Relaxed surfaces of TlInSe2 (I4/mcm)

Miller indices refer to the conventional cell with roughly a = 8.2 Å, c = 6.9 Å. A slab's termination, or an adsorbate's site, needn't be the most stable one. Unless it was free, the lattice is the bulk crystal's, which may come from another functional.

A (110) slab (6 In, 12 Se and 6 Tl atoms), relaxed in r2SCAN:
24
Lattice="6.7342 0 0 -3.1969 5.9271 0 0 0 31.748" pbc="T T F"
Tl 0.884 1.482 7.6
Se 4.251 1.482 8.099
In 5.043 2.993 10.068
Se 0.926 3.372 10.085
Se -2.354 5.519 10.085
In 0.263 5.898 10.068
Se 4.251 1.482 12.062
Tl 0.884 1.482 12.908
Tl 2.653 4.445 13.06
Se -0.714 4.445 13.898
In 3.343 0.013 15.874
Se 5.934 0.448 15.874
Se 2.569 2.516 15.874
In -1.575 2.951 15.874
Se -0.714 4.445 17.85
Tl 2.653 4.445 18.688
Tl 0.884 1.482 18.84
Se 4.251 1.482 19.686
In 5.043 2.993 21.68
Se 0.926 3.372 21.663
Se -2.354 5.519 21.663
In 0.263 5.898 21.68
Se 4.251 1.482 23.649
Tl 0.884 1.482 24.148

A (110) slab (6 In, 12 Se and 6 Tl atoms), relaxed in r2SCAN with the first 11 atoms held:
24
Lattice="6.7342 0 0 -3.1969 5.9271 0 0 0 30.8322" pbc="T T F"
Se 4.251 1.482 12.067
Tl 0.884 1.482 12.983
Tl 2.653 4.445 12.983
Se -0.714 4.445 13.898
In 3.367 0 15.874
Se 5.948 0.469 15.874
Se 2.555 2.494 15.874
In -1.598 2.964 15.874
Se -0.714 4.445 17.85
Tl 0.884 1.482 18.765
Tl 2.653 4.445 18.765
Tl 0.884 1.482 7.342
Tl 2.653 4.445 7.342
Se 4.251 1.482 8.069
Se 0.979 3.435 9.956
Se -2.407 5.456 9.956
In 3.375 0.013 10.118
In 5.128 2.951 10.118
Se 4.251 1.482 19.443
Se 0.976 3.437 21.402
Se -2.404 5.454 21.402
In 3.372 0.008 21.501
In 5.131 2.955 21.501
Se 4.251 1.482 23.399

A (100) slab (6 In, 12 Se and 6 Tl atoms), relaxed in r2SCAN:
24
Lattice="6.9024 0 0 0 8.1779 0 0 0 25.3717" pbc="T T F"
Se 3.451 2.649 7.259
Se 0 5.528 7.259
In 1.726 4.089 8.553
In 5.177 4.089 8.553
Tl 1.726 0 8.74
Tl 5.177 0 8.74
Se 0 2.67 9.992
Se 3.451 5.508 9.992
Se 3.451 1.386 11.277
Se 0 6.792 11.277
In 1.726 0 12.686
In 5.177 0 12.686
Tl 1.726 4.089 12.686
Tl 5.177 4.089 12.686
Se 0 1.386 14.095
Se 3.451 6.792 14.095
Se 3.451 2.67 15.38
Se 0 5.508 15.38
Tl 1.726 0 16.631
Tl 5.177 0 16.631
In 1.726 4.089 16.818
In 5.177 4.089 16.818
Se 0 2.649 18.113
Se 3.451 5.528 18.113
